Relaxed point defects in MgTe (P63/mmc)

Each is one defect in a periodic cell, named by the atoms that it adds and removes. Nearby atoms may have rearranged, and its site needn't be the most stable one. Unless it was free, the lattice is the bulk crystal's, which may come from another functional.

One interstitial H atom (HMg24Te24, charge +1), relaxed in r2SCAN:
49
Lattice="8.4209 0 -6.862 -4.2104 7.2927 -6.862 4.2104 7.2927 6.862" pbc="T T T"
Mg 4.211 7.214 -10.276
Te 4.172 4.849 -8.574
Te 2.092 8.532 -8.644
Te 6.292 8.497 -8.594
Mg 2.076 3.66 -6.857
Mg 6.247 3.68 -6.87
Mg -0.003 7.297 -6.875
Mg 4.189 7.301 -6.874
Mg 8.402 7.317 -6.865
Mg 6.296 10.91 -6.878
Mg 8.347 14.37 -6.914
Te -2.122 6.081 -5.156
Te 2.086 6.111 -5.155
Te 6.3 6.091 -5.15
Te 0 9.747 -5.187
Te 4.204 9.736 -5.169
Te 6.301 13.351 -5.167
Te 4.192 2.445 -5.119
Te 8.446 2.43 -5.133
Te 8.414 9.733 -5.143
Mg 2.12 10.938 -3.452
Mg 4.233 14.562 -3.453
Mg 2.066 3.689 -3.437
Mg 6.115 3.764 -3.365
Mg -0.014 7.303 -3.43
Mg 4.186 7.344 -3.446
Mg 8.392 7.313 -3.423
Mg -2.057 10.947 -3.428
Mg 6.296 10.926 -3.433
Mg 10.5 10.936 -3.426
Te 8.381 4.826 -1.783
Te -0.015 12.113 -1.752
Te 2.048 1.233 -1.67
Te -0.022 4.857 -1.683
Te 4.167 4.933 -1.7
Te 2.079 8.52 -1.723
Te 6.286 8.521 -1.711
Te 10.509 8.497 -1.665
Te 4.186 12.16 -1.717
Mg 6.318 3.664 -0.003
Mg 2.202 3.822 -0.018
Mg 8.385 7.287 -0.015
Mg 4.199 7.358 0.015
Mg 2.096 10.929 0
H 0.895 1.903 0.24
Te 2.102 6.119 1.735
Te 6.323 6.109 1.724
Te 4.197 9.751 1.735
Mg 4.188 7.315 3.428

One interstitial H atom (HMg24Te24, charge -1), loosely relaxed in r2SCAN:
49
Lattice="8.4209 0 -6.862 -4.2104 7.2927 -6.862 4.2104 7.2927 6.862" pbc="T T T"
Mg 4.243 7.356 -10.306
Mg 6.332 10.952 -10.248
Te 4.158 4.892 -8.565
Te 2.106 8.539 -8.589
Te 6.306 8.514 -8.608
Mg 8.4 0.048 -6.859
Mg 6.321 3.69 -6.923
Mg 0.035 7.277 -6.876
Mg 4.25 7.325 -6.883
Mg 6.334 10.926 -6.869
Te -2.153 6.154 -5.272
Te 8.45 2.524 -5.18
Te 2.14 6.111 -5.181
Te 6.436 6.107 -5.229
Te 8.376 9.663 -5.184
Te 4.208 2.471 -5.13
Te 0.04 9.736 -5.147
Te 4.221 9.737 -5.127
Te 6.337 13.391 -5.128
Mg 10.285 10.926 -3.586
Mg 6.341 3.704 -3.468
Mg 4.241 0.02 -3.438
Mg 2.069 3.682 -3.448
Mg -0.075 7.268 -3.445
Mg 4.202 7.316 -3.414
Mg 8.452 7.34 -3.405
Mg 6.343 10.943 -3.437
Mg 2.086 10.963 -3.424
Te -0.307 4.717 -2.151
Te 4.246 4.882 -1.765
Te 2.143 1.27 -1.699
Te 8.415 4.868 -1.676
Te 2.051 8.41 -1.691
Te 6.304 8.488 -1.73
Te 0.032 12.137 -1.657
Te 4.19 12.138 -1.738
Te 10.485 8.571 -1.618
H 1.55 5.194 -0.281
Mg 6.332 3.678 -0.011
Mg 0.396 6.617 -0.041
Mg 8.43 7.307 0.023
Mg 2.069 10.896 -0.01
Mg 6.311 10.947 -0.013
Mg 2.197 3.615 0.054
Mg 4.191 7.252 0.056
Te 4.227 9.723 1.62
Te 6.352 6.11 1.741
Te 2.326 6.215 2.116
Mg 4.306 7.452 3.557
